Relaxed point defects in HfO2 (Pca21)

Each is one defect in a periodic cell, named by the atoms that it adds and removes. Nearby atoms may have rearranged, and its site needn't be the most stable one. Unless it was free, the lattice is the bulk crystal's, which may come from another functional.

One O vacancy (Hf32O63, charge +1, atomic moments summing to 0.5 μB), loosely relaxed in HSE06:
95
Lattice="10.4936 0 0 5.2468 -10.0611 0 5.2468 0 -10.1195" pbc="T T T"
Hf 15.928 -8.89 -10.11
Hf 13.278 -6.226 -10.116
Hf 18.54 -6.213 -10.107
Hf 15.912 -3.86 -10.114
Hf 8.05 -1.176 -10.092
Hf 13.292 -1.196 -10.106
O 19.814 -9.878 -8.857
O 6.679 -0.019 -8.859
O 14.583 -9.897 -8.834
O 11.867 -5.275 -8.832
O 17.154 -5.211 -8.846
O 14.52 -4.861 -8.849
O 9.258 -4.816 -8.846
O 11.942 -0.179 -8.847
O 16.476 -7.863 -8.327
O 8.679 -7.242 -8.335
O 13.775 -7.235 -8.323
O 11.207 -2.877 -8.323
O 5.972 -2.812 -8.342
O 13.83 -2.183 -8.311
O 8.569 -2.148 -8.291
Hf 18.197 -8.881 -7.576
Hf 15.561 -6.206 -7.576
Hf 12.943 -3.864 -7.577
Hf 7.673 -3.836 -7.585
Hf 5.069 -1.169 -7.567
Hf 10.353 -1.202 -7.569
Hf 13.047 -8.932 -7.525
Hf 10.271 -6.11 -7.542
O 9.084 -9.878 -6.324
O 14.346 -9.907 -6.305
O 6.436 -5.209 -6.325
O 11.693 -5.196 -6.305
O 9.071 -4.858 -6.334
O 14.312 -4.863 -6.317
O 6.473 -0.189 -6.329
O 11.71 -0.175 -6.322
O 7.16 -7.875 -5.793
O 12.386 -7.871 -5.838
O 9.783 -7.21 -5.803
O 15.013 -7.241 -5.812
O 7.16 -2.866 -5.781
O 12.412 -2.843 -5.797
O 4.543 -2.18 -5.793
O 9.791 -2.192 -5.778
Hf 10.671 -8.886 -5.059
Hf 15.931 -8.89 -5.036
Hf 8.043 -6.216 -5.035
Hf 13.29 -6.213 -5.044
Hf 5.417 -3.856 -5.039
Hf 10.685 -3.845 -5.024
Hf 8.048 -1.204 -5.035
Hf 13.302 -1.18 -5.046
O 9.299 -9.882 -3.789
O 14.543 -9.895 -3.792
O 6.671 -5.217 -3.79
O 11.93 -5.21 -3.782
O 9.3 -4.862 -3.796
O 14.544 -4.864 -3.79
O 6.672 -0.182 -3.8
O 11.927 -0.183 -3.793
O 5.969 -7.891 -3.251
O 11.219 -7.876 -3.278
O 8.586 -7.219 -3.256
O 13.843 -7.228 -3.274
O 11.221 -2.856 -3.253
O 3.346 -2.19 -3.263
O 8.589 -2.198 -3.257
O 5.965 -2.855 -3.25
Hf 7.712 -8.895 -2.519
Hf 12.937 -8.888 -2.53
Hf 5.077 -6.216 -2.52
Hf 10.326 -6.213 -2.515
Hf 7.698 -3.868 -2.514
Hf 12.955 -3.856 -2.507
Hf 5.074 -1.181 -2.517
Hf 10.32 -1.195 -2.533
O 14.327 -9.886 -1.268
O 6.453 -5.218 -1.259
O 11.698 -5.214 -1.256
O 3.829 -4.868 -1.257
O 9.074 -4.861 -1.263
O 1.204 -0.211 -1.273
O 6.454 -0.187 -1.263
O 9.069 -9.889 -1.249
O 7.125 -7.896 -0.712
O 12.407 -7.88 -0.737
O 4.536 -7.218 -0.731
O 9.768 -7.228 -0.729
O 1.916 -2.852 -0.715
O 7.154 -2.863 -0.716
O 4.523 -2.187 -0.721
O 9.778 -2.186 -0.734
Hf 5.384 -8.941 -0.082
Hf 5.416 -3.86 0

One O vacancy (Hf32O63), relaxed in HSE06:
95
Lattice="10.4936 0 0 5.2468 -10.0611 0 5.2468 0 -10.1195" pbc="T T T"
Hf 10.67 -8.875 -10.112
Hf 15.918 -8.884 -10.107
Hf 13.263 -6.228 -10.089
Hf 18.545 -6.205 -10.107
Hf 15.911 -3.855 -10.102
Hf 10.661 -3.848 -10.105
Hf 8.043 -1.165 -10.105
Hf 13.293 -1.176 -10.107
O 14.553 -9.884 -8.85
O 19.793 -9.882 -8.854
O 6.676 -0.108 -8.853
O 11.901 -5.222 -8.831
O 17.17 -5.208 -8.843
O 9.294 -4.851 -8.845
O 14.536 -4.856 -8.843
O 11.924 -0.174 -8.85
O 16.463 -7.866 -8.317
O 8.637 -7.235 -8.328
O 13.803 -7.216 -8.3
O 5.965 -2.829 -8.322
O 11.207 -2.849 -8.316
O 8.579 -2.173 -8.314
O 13.831 -2.181 -8.311
Hf 12.95 -8.878 -7.558
Hf 18.195 -8.885 -7.578
Hf 10.336 -6.211 -7.584
Hf 15.567 -6.2 -7.57
Hf 12.943 -3.851 -7.571
Hf 7.698 -3.848 -7.574
Hf 5.073 -1.161 -7.575
Hf 10.322 -1.175 -7.575
O 9.072 -9.884 -6.323
O 14.327 -9.888 -6.314
O 6.445 -5.209 -6.319
O 11.699 -5.213 -6.312
O 9.072 -4.855 -6.323
O 14.319 -4.848 -6.315
O 6.463 -0.198 -6.316
O 11.7 -0.179 -6.323
O 7.163 -7.876 -5.791
O 12.416 -7.88 -5.778
O 9.787 -7.206 -5.795
O 15.029 -7.213 -5.786
O 7.162 -2.857 -5.778
O 12.405 -2.85 -5.784
O 4.537 -2.179 -5.787
O 9.782 -2.189 -5.788
Hf 10.672 -8.882 -5.072
Hf 15.918 -8.886 -5.048
Hf 8.05 -6.205 -5.044
Hf 13.294 -6.199 -5.038
Hf 5.424 -3.851 -5.042
Hf 10.669 -3.858 -5.042
Hf 8.049 -1.18 -5.043
Hf 13.294 -1.178 -5.046
O 9.294 -9.878 -3.799
O 14.539 -9.88 -3.79
O 6.672 -5.21 -3.786
O 11.919 -5.207 -3.783
O 9.296 -4.855 -3.787
O 14.542 -4.85 -3.788
O 6.668 -0.179 -3.793
O 11.915 -0.18 -3.795
O 5.96 -7.879 -3.259
O 11.203 -7.876 -3.261
O 8.582 -7.215 -3.256
O 13.832 -7.21 -3.251
O 5.957 -2.848 -3.251
O 11.205 -2.846 -3.255
O 3.335 -2.18 -3.257
O 8.581 -2.186 -3.253
Hf 7.696 -8.892 -2.526
Hf 12.935 -8.884 -2.522
Hf 5.073 -6.205 -2.517
Hf 10.313 -6.211 -2.506
Hf 7.696 -3.858 -2.508
Hf 12.937 -3.848 -2.51
Hf 5.071 -1.17 -2.521
Hf 10.315 -1.176 -2.515
O 9.069 -9.879 -1.263
O 14.307 -9.886 -1.266
O 6.439 -5.209 -1.251
O 11.688 -5.208 -1.254
O 9.057 -4.86 -1.252
O 3.817 -4.849 -1.258
O 1.203 -0.19 -1.262
O 6.444 -0.178 -1.261
O 7.15 -7.891 -0.734
O 12.405 -7.875 -0.727
O 4.539 -7.202 -0.725
O 9.771 -7.216 -0.714
O 1.908 -2.846 -0.72
O 7.153 -2.849 -0.72
O 4.527 -2.178 -0.726
O 9.777 -2.185 -0.727

One O vacancy (Hf32O63, charge -1, atomic moments summing to 0.6 μB), relaxed in HSE06:
95
Lattice="10.4936 0 0 5.2468 -10.0611 0 5.2468 0 -10.1195" pbc="T T T"
Hf 15.91 -8.885 -10.11
Hf 10.688 -8.84 -10.113
Hf 18.556 -6.2 -10.108
Hf 15.904 -3.857 -10.092
Hf 10.656 -3.845 -10.084
Hf 8.043 -1.157 -10.113
Hf 13.293 -1.169 -10.117
Hf 13.223 -6.257 -10.049
O 14.543 -9.891 -8.874
O 19.783 -9.875 -8.875
O 9.304 -4.878 -8.85
O 11.918 -0.174 -8.857
O 6.652 -0.113 -8.852
O 11.935 -5.159 -8.82
O 17.182 -5.213 -8.84
O 14.553 -4.857 -8.832
O 16.464 -7.871 -8.314
O 8.657 -7.258 -8.331
O 13.801 -7.202 -8.259
O 5.969 -2.831 -8.314
O 11.208 -2.828 -8.307
O 8.579 -2.18 -8.324
O 13.84 -2.171 -8.318
Hf 18.197 -8.897 -7.587
Hf 10.381 -6.314 -7.582
Hf 15.574 -6.2 -7.566
Hf 7.717 -3.86 -7.571
Hf 12.956 -3.838 -7.564
Hf 10.309 -1.16 -7.582
Hf 5.083 -1.14 -7.588
Hf 12.87 -8.853 -7.534
O 9.073 -9.895 -6.335
O 14.336 -9.875 -6.328
O 6.459 -5.214 -6.319
O 11.722 -5.234 -6.312
O 9.086 -4.84 -6.316
O 14.338 -4.836 -6.313
O 6.508 -0.275 -6.292
O 11.707 -0.184 -6.333
O 7.176 -7.883 -5.797
O 15.05 -7.193 -5.773
O 7.18 -2.879 -5.765
O 12.404 -2.859 -5.774
O 4.538 -2.182 -5.79
O 9.786 -2.186 -5.79
O 12.459 -7.895 -5.712
O 9.789 -7.16 -5.728
Hf 10.685 -8.877 -5.121
Hf 15.913 -8.887 -5.064
Hf 10.664 -3.877 -5.056
Hf 13.297 -1.182 -5.051
Hf 8.055 -6.198 -5.044
Hf 13.304 -6.184 -5.032
Hf 5.435 -3.844 -5.047
Hf 8.055 -1.177 -5.047
O 9.288 -9.88 -3.822
O 14.538 -9.878 -3.801
O 6.671 -5.206 -3.778
O 11.915 -5.203 -3.78
O 9.292 -4.846 -3.774
O 14.542 -4.841 -3.788
O 6.666 -0.175 -3.789
O 11.904 -0.189 -3.807
O 5.955 -7.879 -3.281
O 5.952 -2.843 -3.253
O 11.195 -2.846 -3.255
O 3.329 -2.177 -3.257
O 11.192 -7.871 -3.248
O 8.57 -7.208 -3.248
O 13.828 -7.2 -3.249
O 8.573 -2.185 -3.241
Hf 7.693 -8.896 -2.554
Hf 12.924 -8.872 -2.529
Hf 5.072 -6.203 -2.526
Hf 10.295 -6.219 -2.494
Hf 7.692 -3.859 -2.494
Hf 12.925 -3.842 -2.51
Hf 5.071 -1.16 -2.534
Hf 10.307 -1.173 -2.518
O 9.066 -9.879 -1.283
O 14.291 -9.897 -1.285
O 3.805 -4.846 -1.262
O 1.201 -0.188 -1.265
O 6.434 -0.175 -1.263
O 6.414 -5.208 -1.237
O 11.677 -5.206 -1.248
O 9.033 -4.869 -1.235
O 7.156 -7.897 -0.792
O 4.516 -7.219 -0.771
O 12.4 -7.873 -0.722
O 9.76 -7.217 -0.693
O 1.904 -2.843 -0.72
O 7.146 -2.842 -0.72
O 4.522 -2.176 -0.73
O 9.775 -2.191 -0.727

One O vacancy (Hf32O63, charge -2), relaxed in HSE06:
95
Lattice="10.4936 0 0 5.2468 -10.0611 0 5.2468 0 -10.1195" pbc="T T T"
Hf 15.904 -8.885 -10.114
Hf 18.561 -6.199 -10.11
Hf 15.893 -3.86 -10.082
Hf 10.648 -3.841 -10.07
Hf 10.756 -8.749 -10.011
Hf 13.18 -6.306 -9.985
O 14.544 -9.898 -8.899
O 19.764 -9.881 -8.914
O 9.307 -4.892 -8.854
O 11.913 -0.174 -8.862
O 17.192 -5.22 -8.833
O 11.951 -5.118 -8.805
O 14.564 -4.858 -8.817
O 6.658 -0.134 -8.841
O 8.7 -7.283 -8.359
O 16.479 -7.869 -8.315
O 5.974 -2.83 -8.309
O 11.214 -2.811 -8.304
O 8.586 -2.188 -8.336
O 13.85 -2.165 -8.316
O 13.827 -7.193 -8.212
Hf 18.209 -8.906 -7.607
Hf 10.433 -6.382 -7.572
Hf 15.587 -6.198 -7.559
Hf 7.728 -3.862 -7.571
Hf 12.971 -3.823 -7.558
Hf 5.095 -1.104 -7.599
Hf 10.301 -1.148 -7.591
Hf 12.806 -8.828 -7.517
O 9.067 -9.908 -6.347
O 14.344 -9.868 -6.342
O 6.472 -5.214 -6.312
O 11.737 -5.241 -6.303
O 9.095 -4.833 -6.31
O 14.351 -4.826 -6.305
O 6.536 -0.314 -6.27
O 11.716 -0.19 -6.343
O 7.19 -7.884 -5.819
O 15.066 -7.18 -5.761
O 7.193 -2.889 -5.76
O 12.404 -2.866 -5.765
O 4.541 -2.181 -5.789
O 9.792 -2.186 -5.798
O 12.475 -7.886 -5.682
O 9.794 -7.138 -5.703
Hf 10.689 -8.873 -5.161
Hf 15.912 -8.889 -5.085
Hf 10.66 -3.884 -5.055
Hf 13.297 -1.186 -5.057
Hf 8.06 -6.194 -5.045
Hf 13.315 -6.171 -5.023
Hf 5.445 -3.835 -5.046
Hf 8.067 -1.177 -5.047
O 9.285 -9.887 -3.845
O 14.542 -9.875 -3.82
O 6.677 -5.204 -3.767
O 11.919 -5.199 -3.775
O 9.294 -4.85 -3.766
O 14.552 -4.839 -3.783
O 6.667 -0.174 -3.787
O 11.894 -0.198 -3.815
O 5.95 -7.874 -3.319
O 8.566 -7.214 -3.26
O 5.949 -2.838 -3.256
O 3.321 -2.178 -3.258
O 11.179 -7.867 -3.241
O 13.826 -7.194 -3.241
O 11.186 -2.845 -3.25
O 8.574 -2.196 -3.247
Hf 7.678 -8.901 -2.577
Hf 12.913 -8.87 -2.535
Hf 5.08 -6.209 -2.525
Hf 10.275 -6.228 -2.477
Hf 7.694 -3.864 -2.477
Hf 12.913 -3.838 -2.507
Hf 5.066 -1.154 -2.547
Hf 10.295 -1.158 -2.502
O 14.225 -9.956 -1.338
O 9.049 -9.881 -1.304
O 3.788 -4.853 -1.263
O 6.401 -0.17 -1.264
O 6.382 -5.197 -1.226
O 11.664 -5.207 -1.24
O 9.014 -4.878 -1.223
O 1.185 -0.166 -1.246
O 7.151 -7.867 -0.882
O 4.508 -7.237 -0.781
O 12.396 -7.872 -0.721
O 9.744 -7.225 -0.676
O 1.896 -2.841 -0.722
O 7.135 -2.838 -0.724
O 4.514 -2.18 -0.74
O 9.77 -2.205 -0.725
Hf 2.792 -1.152 -0.006
Hf 8.039 -1.167 -0.007

One O vacancy (Hf32O63, charge -3, atomic moments summing to 0.8 μB), loosely relaxed in HSE06:
95
Lattice="10.4936 0 0 5.2468 -10.0611 0 5.2468 0 -10.1195" pbc="T T T"
Hf 15.889 -3.884 -10.088
Hf 10.65 -3.834 -10.081
Hf 13.133 -6.382 -9.908
Hf 10.727 -8.487 -9.661
O 14.515 -9.881 -8.889
O 19.738 -9.894 -8.891
O 6.626 -0.167 -8.857
O 11.894 -0.178 -8.879
O 17.202 -5.232 -8.825
O 11.969 -5.08 -8.795
O 9.307 -4.88 -8.848
O 14.572 -4.858 -8.804
O 8.746 -7.328 -8.435
O 16.492 -7.869 -8.327
O 5.963 -2.847 -8.295
O 11.216 -2.803 -8.305
O 8.578 -2.181 -8.326
O 13.853 -2.163 -8.309
O 13.876 -7.178 -8.152
Hf 18.21 -8.916 -7.627
Hf 12.844 -8.843 -7.555
Hf 10.453 -6.304 -7.602
Hf 15.613 -6.191 -7.556
Hf 7.721 -3.851 -7.571
Hf 10.293 -1.152 -7.601
Hf 5.105 -1.097 -7.613
Hf 12.991 -3.807 -7.547
O 11.735 -0.196 -6.368
O 9.083 -9.89 -6.337
O 14.37 -9.878 -6.332
O 6.481 -5.207 -6.297
O 11.751 -5.214 -6.296
O 9.088 -4.826 -6.303
O 14.365 -4.814 -6.297
O 6.533 -0.28 -6.271
O 7.193 -7.874 -5.853
O 15.073 -7.175 -5.753
O 7.19 -2.87 -5.765
O 12.413 -2.855 -5.753
O 4.549 -2.175 -5.784
O 9.802 -2.189 -5.802
O 12.438 -7.866 -5.744
O 9.791 -7.162 -5.742
Hf 10.685 -8.873 -5.141
Hf 15.924 -8.894 -5.102
Hf 13.312 -1.174 -5.059
Hf 8.069 -6.206 -5.045
Hf 13.32 -6.174 -5.04
Hf 10.667 -3.877 -5.042
Hf 5.451 -3.831 -5.034
Hf 8.08 -1.177 -5.042
O 11.903 -0.174 -3.856
O 9.301 -9.896 -3.839
O 14.557 -9.876 -3.824
O 6.698 -5.197 -3.769
O 11.93 -5.198 -3.778
O 9.311 -4.876 -3.771
O 14.559 -4.845 -3.78
O 6.683 -0.171 -3.787
O 5.948 -7.869 -3.353
O 11.169 -7.876 -3.258
O 8.56 -7.231 -3.258
O 13.807 -7.204 -3.282
O 5.947 -2.833 -3.252
O 3.317 -2.179 -3.256
O 8.578 -2.226 -3.273
O 11.187 -2.85 -3.24
Hf 7.626 -8.91 -2.532
Hf 12.927 -8.87 -2.526
Hf 5.076 -6.236 -2.517
Hf 10.255 -6.243 -2.464
Hf 7.704 -3.876 -2.467
Hf 12.915 -3.84 -2.504
Hf 5.066 -1.155 -2.54
Hf 10.306 -1.151 -2.478
O 14.173 -10.028 -1.378
O 9.064 -9.855 -1.293
O 3.79 -4.835 -1.261
O 1.292 -0.31 -1.337
O 6.385 -0.168 -1.266
O 6.37 -5.188 -1.229
O 11.669 -5.237 -1.242
O 9.038 -4.864 -1.233
O 7.033 -7.86 -0.885
O 4.436 -7.245 -0.858
O 12.361 -7.869 -0.74
O 9.698 -7.238 -0.669
O 1.91 -2.893 -0.69
O 7.132 -2.832 -0.731
O 4.51 -2.171 -0.74
O 9.776 -2.219 -0.713
Hf 10.643 -8.89 -0.004
Hf 13.324 -6.206 -0.015
Hf 8.043 -1.172 -0.008
Hf 2.753 -1.14 -0.032

One O vacancy (Hf32O63, charge -4), loosely relaxed in HSE06:
95
Lattice="10.4936 0 0 5.2468 -10.0611 0 5.2468 0 -10.1195" pbc="T T T"
Hf 15.882 -3.899 -10.1
Hf 10.652 -3.842 -10.09
Hf 13.289 -1.166 -10.116
Hf 13.007 -6.542 -9.778
Hf 10.763 -8.482 -9.677
O 14.515 -9.897 -8.883
O 19.73 -9.882 -8.885
O 6.592 -0.227 -8.853
O 11.883 -0.173 -8.883
O 17.188 -5.237 -8.829
O 11.947 -5.081 -8.771
O 9.276 -4.844 -8.844
O 14.557 -4.847 -8.799
O 8.734 -7.318 -8.427
O 16.466 -7.871 -8.324
O 5.951 -2.864 -8.275
O 11.222 -2.804 -8.308
O 8.573 -2.177 -8.318
O 13.843 -2.154 -8.294
O 13.857 -7.141 -8.011
Hf 12.845 -8.855 -7.589
Hf 18.209 -8.918 -7.635
Hf 10.435 -6.275 -7.631
Hf 15.61 -6.173 -7.553
Hf 7.709 -3.846 -7.575
Hf 10.296 -1.164 -7.6
Hf 5.1 -1.102 -7.614
Hf 13.001 -3.818 -7.548
O 11.747 -0.205 -6.378
O 9.088 -9.885 -6.339
O 14.379 -9.887 -6.333
O 6.487 -5.202 -6.295
O 11.755 -5.216 -6.296
O 9.087 -4.824 -6.311
O 14.378 -4.798 -6.28
O 6.526 -0.273 -6.271
O 7.204 -7.878 -5.872
O 9.798 -7.168 -5.759
O 7.198 -2.863 -5.759
O 12.423 -2.855 -5.753
O 4.559 -2.175 -5.772
O 9.812 -2.194 -5.797
O 12.447 -7.88 -5.728
O 15.101 -7.164 -5.734
Hf 10.7 -8.861 -5.135
Hf 15.926 -8.903 -5.127
Hf 8.081 -6.21 -5.058
Hf 13.325 -1.177 -5.062
Hf 13.338 -6.189 -5.049
Hf 10.682 -3.882 -5.038
Hf 5.461 -3.834 -5.02
Hf 8.086 -1.17 -5.036
O 11.917 -0.178 -3.863
O 9.322 -9.905 -3.842
O 14.579 -9.885 -3.823
O 6.73 -5.191 -3.773
O 11.961 -5.187 -3.783
O 9.333 -4.903 -3.797
O 14.594 -4.863 -3.76
O 6.707 -0.158 -3.778
O 5.952 -7.87 -3.421
O 8.574 -7.238 -3.278
O 13.812 -7.209 -3.301
O 5.959 -2.817 -3.254
O 3.324 -2.186 -3.257
O 8.592 -2.233 -3.273
O 11.171 -7.869 -3.248
O 11.197 -2.854 -3.231
Hf 7.614 -8.896 -2.55
Hf 12.932 -8.844 -2.506
Hf 5.109 -6.282 -2.497
Hf 7.719 -3.881 -2.455
Hf 12.935 -3.851 -2.498
Hf 5.071 -1.153 -2.536
Hf 10.307 -1.16 -2.467
Hf 10.245 -6.236 -2.443
O 14.153 -10.043 -1.387
O 9.044 -9.844 -1.294
O 6.369 -5.149 -1.252
O 9.151 -4.757 -1.294
O 1.29 -0.292 -1.336
O 6.365 -0.158 -1.261
O 11.705 -5.258 -1.242
O 3.81 -4.845 -1.247
O 6.903 -7.772 -1.038
O 4.353 -7.319 -0.92
O 12.319 -7.86 -0.73
O 9.63 -7.237 -0.663
O 1.913 -2.894 -0.69
O 7.138 -2.822 -0.727
O 4.507 -2.172 -0.741
O 9.795 -2.186 -0.676
Hf 10.613 -8.878 -0.006
Hf 13.34 -6.211 -0.013
Hf 2.741 -1.131 -0.029

F in place of one O atom (FHf32O63, charge -1), loosely relaxed in r2SCAN:
96
Lattice="10.4936 0 0 5.2468 -10.0611 0 5.2468 0 -10.1195" pbc="T T T"
Hf 15.908 -8.891 -10.111
Hf 13.253 -6.235 -10.095
Hf 18.549 -6.202 -10.099
Hf 10.664 -3.856 -10.08
Hf 15.915 -3.84 -10.089
Hf 8.063 -1.156 -10.106
O 14.556 -9.903 -8.884
O 19.784 -9.813 -8.916
O 11.927 -0.18 -8.861
O 6.635 -0.075 -8.892
F 11.299 -7.585 -8.777
O 17.161 -5.217 -8.842
O 11.944 -5.149 -8.843
O 9.286 -4.852 -8.836
O 14.55 -4.848 -8.842
O 16.451 -7.888 -8.297
O 8.615 -7.212 -8.282
O 13.767 -7.209 -8.265
O 5.976 -2.811 -8.31
O 11.208 -2.832 -8.298
O 8.572 -2.164 -8.3
O 13.848 -2.145 -8.327
Hf 18.201 -8.893 -7.59
Hf 15.557 -6.212 -7.578
Hf 7.688 -3.846 -7.579
Hf 12.974 -3.832 -7.592
Hf 10.322 -1.154 -7.592
Hf 5.109 -1.055 -7.588
Hf 12.851 -8.879 -7.46
Hf 10.283 -6.238 -7.451
O 9.053 -9.919 -6.341
O 14.343 -9.868 -6.34
O 6.453 -5.234 -6.326
O 11.728 -5.237 -6.305
O 9.101 -4.843 -6.326
O 14.338 -4.83 -6.32
O 6.583 -0.41 -6.264
O 11.708 -0.188 -6.342
O 7.184 -7.899 -5.769
O 15.058 -7.187 -5.767
O 12.416 -2.869 -5.777
O 4.551 -2.18 -5.781
O 9.808 -2.178 -5.769
O 12.506 -7.906 -5.653
O 7.214 -2.943 -5.724
O 9.771 -7.119 -5.645
Hf 10.706 -8.891 -5.203
Hf 15.911 -8.893 -5.075
Hf 5.427 -3.842 -5.055
Hf 13.298 -1.191 -5.058
Hf 8.021 -6.192 -5.023
Hf 13.314 -6.177 -5.026
Hf 10.678 -3.868 -5.048
Hf 8.063 -1.198 -5.043
O 9.279 -9.867 -3.837
O 14.526 -9.878 -3.819
O 6.649 -5.22 -3.768
O 11.914 -5.21 -3.774
O 9.28 -4.823 -3.777
O 14.539 -4.832 -3.781
O 6.655 -0.181 -3.793
O 11.892 -0.202 -3.829
O 5.944 -7.903 -3.267
O 11.21 -2.864 -3.252
O 11.196 -7.868 -3.231
O 8.557 -7.176 -3.216
O 13.832 -7.185 -3.228
O 5.952 -2.849 -3.239
O 3.331 -2.172 -3.243
O 8.577 -2.182 -3.215
Hf 7.724 -8.898 -2.585
Hf 12.904 -8.86 -2.553
Hf 10.316 -1.19 -2.566
Hf 5.079 -1.147 -2.551
Hf 5.08 -6.21 -2.523
Hf 10.313 -6.21 -2.511
Hf 7.688 -3.863 -2.501
Hf 12.951 -3.852 -2.501
O 9.082 -9.869 -1.289
O 14.334 -9.88 -1.315
O 1.227 -0.228 -1.319
O 6.457 -0.183 -1.267
O 6.434 -5.22 -1.239
O 11.692 -5.207 -1.248
O 3.826 -4.85 -1.25
O 9.052 -4.851 -1.239
O 7.168 -7.901 -0.82
O 4.516 -7.227 -0.761
O 12.413 -7.887 -0.704
O 9.784 -7.197 -0.683
O 1.929 -2.854 -0.703
O 7.164 -2.851 -0.707
O 4.541 -2.168 -0.717
O 9.799 -2.164 -0.726
Hf 5.401 -8.947 -0.161
Hf 8.046 -1.171 -0.007

F in place of one O atom (FHf32O63, atomic moments summing to 0.8 μB), loosely relaxed in r2SCAN:
96
Lattice="10.4936 0 0 5.2468 -10.0611 0 5.2468 0 -10.1195" pbc="T T T"
Hf 15.917 -8.889 -10.112
Hf 13.287 -6.209 -10.118
Hf 18.528 -6.197 -10.115
Hf 15.912 -3.849 -10.118
Hf 8.048 -1.166 -10.097
Hf 13.292 -1.176 -10.114
O 19.799 -9.83 -8.873
O 17.136 -5.214 -8.851
O 9.25 -4.791 -8.858
O 14.514 -4.839 -8.857
O 6.661 -0.084 -8.87
O 14.566 -9.886 -8.848
O 11.873 -5.235 -8.843
O 11.929 -0.179 -8.848
F 11.17 -7.795 -8.38
O 16.46 -7.877 -8.314
O 8.607 -7.18 -8.307
O 13.785 -7.213 -8.316
O 11.206 -2.862 -8.315
O 5.959 -2.817 -8.327
O 13.829 -2.153 -8.311
O 8.566 -2.14 -8.278
Hf 18.202 -8.869 -7.584
Hf 15.557 -6.205 -7.583
Hf 7.66 -3.826 -7.585
Hf 12.955 -3.845 -7.587
Hf 10.349 -1.18 -7.578
Hf 5.088 -1.125 -7.578
Hf 13.011 -8.926 -7.52
Hf 10.255 -6.069 -7.543
O 9.092 -9.871 -6.334
O 14.37 -9.883 -6.318
O 6.453 -5.233 -6.324
O 11.702 -5.199 -6.313
O 9.085 -4.819 -6.336
O 14.328 -4.842 -6.327
O 6.532 -0.296 -6.288
O 11.724 -0.18 -6.327
O 7.169 -7.886 -5.774
O 12.418 -7.882 -5.813
O 9.783 -7.182 -5.806
O 15.033 -7.22 -5.793
O 7.18 -2.897 -5.755
O 12.421 -2.848 -5.786
O 4.551 -2.176 -5.788
O 9.808 -2.172 -5.765
Hf 10.692 -8.891 -5.096
Hf 13.29 -6.202 -5.056
Hf 5.423 -3.855 -5.05
Hf 13.309 -1.17 -5.061
Hf 15.927 -8.889 -5.048
Hf 8.044 -6.203 -5.048
Hf 10.685 -3.843 -5.031
Hf 8.049 -1.188 -5.043
O 9.29 -9.871 -3.801
O 14.534 -9.878 -3.8
O 6.661 -5.224 -3.789
O 11.921 -5.219 -3.782
O 9.291 -4.846 -3.801
O 14.538 -4.847 -3.793
O 6.663 -0.188 -3.78
O 11.916 -0.192 -3.801
O 11.216 -7.872 -3.274
O 8.579 -7.201 -3.251
O 13.837 -7.209 -3.26
O 3.342 -2.175 -3.254
O 5.957 -7.899 -3.237
O 5.957 -2.86 -3.237
O 11.218 -2.862 -3.244
O 8.585 -2.185 -3.237
Hf 7.721 -8.891 -2.537
Hf 12.932 -8.874 -2.538
Hf 5.081 -6.207 -2.526
Hf 10.33 -6.206 -2.526
Hf 7.701 -3.866 -2.524
Hf 12.961 -3.855 -2.517
Hf 5.081 -1.167 -2.527
Hf 10.323 -1.188 -2.549
O 9.076 -9.875 -1.259
O 14.342 -9.868 -1.283
O 6.462 -5.225 -1.261
O 11.706 -5.21 -1.259
O 3.84 -4.852 -1.263
O 9.086 -4.836 -1.264
O 1.217 -0.214 -1.288
O 6.465 -0.19 -1.256
O 7.144 -7.896 -0.716
O 12.411 -7.88 -0.727
O 4.537 -7.209 -0.719
O 9.782 -7.206 -0.72
O 1.929 -2.855 -0.708
O 7.169 -2.86 -0.712
O 4.539 -2.169 -0.712
O 9.795 -2.16 -0.724
Hf 5.396 -8.942 -0.106
Hf 5.428 -3.851 -0.005
